Relaxed structures: P-31m Li2ZrF6(10-11) on C2/c BiVO4(110)

1 cell of Li2ZrF6(10-11) on 1 of BiVO4(110), with [1-210] along [001]; the film is strained by +4.2% and +0.9% in the plane and −1.2% along its normal. The learned potential PET-MAD placed the film on the substrate, for up to three pairs of terminations. DFT then relaxed up to 6 Å on each side of the interface, with the rest of the substrate held and the rest of the film rigid, and the same atoms of each slab alone.

The interface (8 Bi, 36 F, 12 Li, 32 O, 8 V and 6 Zr atoms), relaxed in r2SCAN+rVV10:
102
Lattice="5.1104 0 0 -2.5544 6.323 0 0 0 51.2" pbc="T T F"
O 2.999 3.998 6.887
Bi 1.324 2.122 7.121
O -0.644 6.286 7.3
O 4.568 1.022 7.763
V -1.162 4.812 7.963
O 0.271 3.776 8.258
O 2.407 2.218 8.972
V 3.817 1.169 9.263
O -1.978 5.037 9.502
O 0.594 6.094 10.03
O -0.105 1.76 10.297
Bi 1.328 3.891 10.358
Bi 1.304 0.146 11.608
O 2.586 2.226 11.723
O -0.561 4.168 11.951
O 1.994 5.145 12.383
V 3.836 2.811 12.74
O 0.003 1.681 13.031
O 2.558 0.281 13.628
V 1.281 5.473 13.918
O 3.123 3.14 14.275
O 0.568 4.116 14.707
O 2.558 6.018 14.951
Bi 1.28 1.78 15.082
Bi -1.275 4.433 16.256
O 2.557 0.195 16.388
O -0.563 2.097 16.631
O 1.992 3.074 17.063
V 3.834 0.74 17.42
O 2.557 5.932 17.711
O 0.002 4.533 18.307
V 1.279 3.402 18.598
O 3.121 1.069 18.955
O 0.613 2.03 19.362
O 2.549 3.988 19.616
Bi -1.305 6.013 19.697
Bi 3.775 2.342 21.016
O 0.098 4.382 21.026
O 4.541 0.089 21.245
O 2.01 1.2 22.02
V 1.329 5.015 22.019
O 2.69 3.976 22.387
O -0.288 2.366 23.083
V 1.127 1.404 23.481
O 0.559 5.319 23.486
O -1.948 6.281 24.189
Bi -1.123 4.166 24.295
O 1.912 2.309 24.698
F 0.683 4.204 25.949
F 3.742 1.723 26.354
Li 4.611 0.058 26.537
F 3.089 4.33 26.695
Zr 1.915 2.588 26.849
F 1.251 0.676 26.967
Li -0.408 4.919 27.632
F 0.365 3.122 28.05
F 1.229 5.817 28.222
F 2.77 2.385 28.703
F -1.431 4.921 29.299
Li -0.639 2.998 29.599
F 0.264 1.238 29.895
Zr 2.004 5.73 30.117
F 1.165 3.93 30.401
Li 1.957 2.107 30.532
F 2.9 0.323 30.846
F 3.716 2.928 31.355
F -2.25 5.664 31.937
F 1.112 1.968 32.395
Li 2.013 0.167 32.67
F 0.295 4.679 32.961
Zr -0.545 2.845 33.189
F 3.725 1.01 33.417
Li 2.006 5.522 33.707
F 2.908 3.722 33.983
F 1.161 0.025 34.441
F 0.304 2.761 35.022
F 1.112 5.387 35.481
Li 2.014 3.587 35.756
F 2.85 1.776 36.046
Zr -0.545 6.264 36.275
F -1.385 4.429 36.503
Li -0.549 2.619 36.793
F 0.353 0.819 37.069
F 1.161 3.444 37.527
F 0.305 6.181 38.108
F 3.689 2.477 38.578
Li 4.573 0.676 38.912
F 2.884 5.2 39.132
Zr 2.044 3.378 39.333
F 1.204 1.557 39.624
Li -0.523 6.098 39.945
F 0.383 4.221 40.144
F 3.736 0.472 40.681
F 2.874 3.3 41.196
F -1.457 5.856 41.714
Li -0.481 4.093 41.818
F 0.219 2.279 42.324
Zr 4.526 0.381 42.601
Li 1.897 2.89 42.767
F 1.147 4.824 42.766
F 2.956 1.44 43.254
F 0.284 0.152 44.293

The strained slab of P-31m Li2ZrF6(10-11) alone (36 F, 12 Li and 6 Zr atoms), relaxed in r2SCAN+rVV10:
54
Lattice="5.1104 0 0 -2.5544 6.323 0 0 0 33.6" pbc="T T F"
F 1.215 2.65 7.233
F 3.628 1.41 8.3
Li 2.121 6.259 8.745
F 2.877 4.319 8.786
Zr 2.042 2.447 8.943
F 1.236 0.553 9.213
Li -0.611 5.062 9.713
F 0.362 3.291 9.822
F 1.151 5.848 10.331
F 2.834 2.351 10.865
F -1.468 4.928 11.39
Li -0.571 3.048 11.59
F 0.257 1.27 11.911
Zr 1.977 5.768 12.194
F 1.138 3.946 12.401
Li 1.999 2.147 12.622
F 2.886 0.344 12.954
F 3.715 2.963 13.422
F -2.252 5.7 14.003
F 1.111 2.003 14.461
Li 2.012 0.202 14.736
F 0.294 4.715 15.027
Zr -0.546 2.88 15.255
F 3.724 1.045 15.484
Li 2.005 5.558 15.773
F 2.907 3.757 16.049
F 1.159 0.06 16.507
F 0.303 2.796 17.089
F 1.111 5.423 17.547
Li 2.013 3.622 17.822
F 2.849 1.811 18.113
Zr -0.546 6.3 18.341
F -1.386 4.465 18.57
Li -0.55 2.654 18.859
F 0.352 0.854 19.135
F 1.16 3.48 19.593
F 0.304 6.216 20.174
F 3.688 2.512 20.644
Li 4.572 0.711 20.979
F 2.883 5.235 21.199
Zr 2.042 3.414 21.399
F 1.203 1.593 21.69
Li -0.525 6.133 22.012
F 0.382 4.256 22.21
F 3.734 0.507 22.747
F 2.873 3.335 23.263
F -1.458 5.892 23.78
Li -0.482 4.128 23.885
F 0.218 2.314 24.391
Zr 4.525 0.417 24.667
Li 1.896 2.925 24.833
F 1.145 4.86 24.832
F 2.955 1.476 25.32
F 0.283 0.187 26.359
